Relaxed structures: Hg0.6875Mg0.3125Se0.1875Te0.8125/CdTe on CdTe(001)

Each layer is strained to the substrate's lattice, and an alloy is one quasirandom cell.

Bulk Hg0.6875Mg0.3125Se0.1875Te0.8125, strained in its (001) plane (11 Hg, 5 Mg, 3 Se and 13 Te atoms), relaxed in r2SCAN+rVV10:
32
Lattice="9.232 0 0 0 9.232 0 0 0 12.5604" pbc="T T T"
Mg 0.004 4.604 0.746
Hg 4.609 4.565 0.662
Hg 0.064 0.071 0.789
Hg 4.561 0.061 0.774
Se 2.317 0.014 2.282
Te 6.916 0.021 2.326
Te 2.303 4.599 2.293
Te 6.928 4.593 2.314
Hg 2.284 2.22 3.834
Hg 2.277 7.002 3.806
Hg 6.927 6.927 3.937
Hg 6.915 2.3 3.985
Te 0.033 2.211 5.537
Te 4.561 2.304 5.506
Te 0.032 6.988 5.549
Te 4.567 6.961 5.486
Hg 4.605 0.008 7.138
Hg 0.035 4.589 7.052
Hg 4.597 4.652 7.091
Mg 0.17 0.003 7.261
Se 2.324 0.05 8.689
Te 6.974 0.052 8.698
Te 2.314 4.534 8.724
Te 6.923 4.581 8.703
Hg 2.264 6.975 10.144
Mg 2.431 2.135 10.236
Mg 6.924 6.942 10.168
Mg 6.762 2.301 10.347
Te 0.021 2.345 11.682
Se 4.566 2.275 11.711
Te 4.611 6.964 11.715
Te 9.198 6.936 11.782

A superlattice of the two layers (24 Cd, 18 Hg, 6 Mg, 4 Se and 44 Te atoms), relaxed in r2SCAN:
96
Lattice="9.232 0 0 0 9.232 0 0 0 38.4407" pbc="T T T"
Hg 4.632 4.618 0.726
Mg 9.224 4.628 0.741
Hg 0.069 0.02 0.778
Hg 4.547 0.005 0.804
Te 2.281 4.618 2.305
Se 2.3 9.219 2.31
Te 6.93 9.219 2.329
Te 6.957 4.616 2.353
Hg 2.274 2.225 3.83
Hg 2.248 6.992 3.857
Hg 6.92 2.286 3.968
Hg 6.947 6.929 3.987
Te 0.028 2.212 5.544
Te 4.564 2.303 5.494
Te 4.566 6.955 5.502
Te 0.03 6.992 5.617
Hg 4.601 0.012 7.134
Hg 0.027 4.573 7.082
Hg 4.605 4.64 7.099
Mg 0.162 0.023 7.274
Te 6.971 0.048 8.699
Se 2.318 0.06 8.683
Te 2.32 4.527 8.735
Te 6.918 4.575 8.732
Hg 2.258 6.984 10.128
Mg 2.445 2.131 10.223
Mg 6.927 6.948 10.17
Mg 6.776 2.282 10.34
Te 0.035 2.329 11.661
Se 4.574 2.261 11.684
Te 4.608 6.976 11.697
Te 9.199 6.94 11.776
Hg 4.606 4.559 13.169
Hg 0.062 0.073 13.348
Hg 4.562 0.065 13.322
Mg 0.025 4.592 13.256
Se 2.321 0.023 14.845
Te 2.31 4.592 14.815
Te 6.933 4.583 14.791
Te 6.911 0.033 14.884
Hg 2.315 6.995 16.335
Hg 2.302 2.233 16.387
Hg 6.899 6.897 16.425
Hg 6.91 2.335 16.511
Te 0.016 6.935 18.009
Te 4.585 6.935 18.039
Te 0.024 2.305 18.072
Te 4.576 2.301 18.079
Cd 0.02 4.637 19.661
Cd 4.591 4.632 19.67
Cd 4.616 9.222 19.689
Cd 9.23 9.217 19.681
Te 2.302 4.627 21.32
Te 6.924 4.624 21.272
Te 2.303 9.226 21.313
Te 6.925 9.228 21.307
Cd 2.303 2.308 22.932
Cd 6.924 2.319 22.918
Cd 2.304 6.928 22.95
Cd 6.923 6.916 22.93
Te 4.618 2.311 24.552
Te 9.225 2.312 24.557
Te 4.619 6.923 24.564
Te 9.224 6.924 24.568
Cd 4.616 0.005 26.185
Cd 9.228 0.005 26.189
Cd 4.615 4.614 26.189
Cd 9.229 4.615 26.193
Te 2.307 0.004 27.814
Te 6.921 0.004 27.816
Te 2.307 4.616 27.817
Te 6.92 4.615 27.819
Cd 2.308 2.31 29.449
Cd 6.921 2.308 29.448
Cd 2.309 6.926 29.444
Cd 6.921 6.927 29.442
Te 4.616 2.308 31.078
Te 9.229 2.311 31.072
Te 4.617 6.926 31.072
Te 9.229 6.923 31.066
Cd -0.001 0 32.692
Cd 4.615 -0.001 32.705
Cd 4.626 4.618 32.702
Cd 9.22 4.619 32.701
Te 2.307 4.621 34.311
Te 2.302 9.228 34.323
Te 6.929 9.228 34.326
Te 6.923 4.621 34.351
Cd 2.294 2.313 35.935
Cd 6.939 2.293 35.963
Cd 2.293 6.919 35.953
Cd 6.937 6.939 35.982
Te 0.013 2.345 37.595
Te 4.603 2.288 37.564
Te 0.013 6.91 37.604
Te 4.602 6.947 37.568
